Relaxed structures from a DFT study of gaseous SeEtF; name: ethylfluoroselenium

They can include metastable forms and fragments. An ion may have rearranged or come apart. Learned potentials proposed many of the starting structures.

The neutral form of SeEtF (2 C, 1 F, 5 H and 1 Se atoms, singlet), relaxed in ωB97X-D3(BJ):
9
pbc="F F F"
Se 0.263 -0.311 -1.955
C 0.007 -0.325 0.923
C 0.351 0.581 -0.249
H -1.004 -0.723 0.813
H 0.053 0.233 1.862
H 0.7 -1.167 0.982
H -0.296 1.458 -0.298
H 1.387 0.935 -0.204
F -1.462 -0.68 -1.874

The cation of SeEtF (2 C, 1 F, 5 H and 1 Se atoms, charge +1, doublet), relaxed in ωB97X-D3(BJ):
9
pbc="F F F"
Se 0.121 -0.28 -1.94
C 0.042 -0.348 0.913
C 0.351 0.589 -0.258
H -0.994 -0.685 0.892
H 0.198 0.22 1.832
H 0.709 -1.211 0.928
H -0.306 1.466 -0.293
H 1.394 0.926 -0.286
F -1.513 -0.678 -1.788

The anion of SeEtF (2 C, 1 F, 5 H and 1 Se atoms, charge -1, doublet), relaxed in ωB97X-D3(BJ):
9
pbc="F F F"
Se 0.564 0.503 1.924
C -0.058 0.317 -0.89
C -0.573 -0.115 0.476
H -0.679 -0.093 -1.7
H -0.054 1.408 -0.975
H 0.965 -0.046 -1.001
H -0.593 -1.203 0.544
H -1.583 0.266 0.662
F 2.01 -1.037 0.96
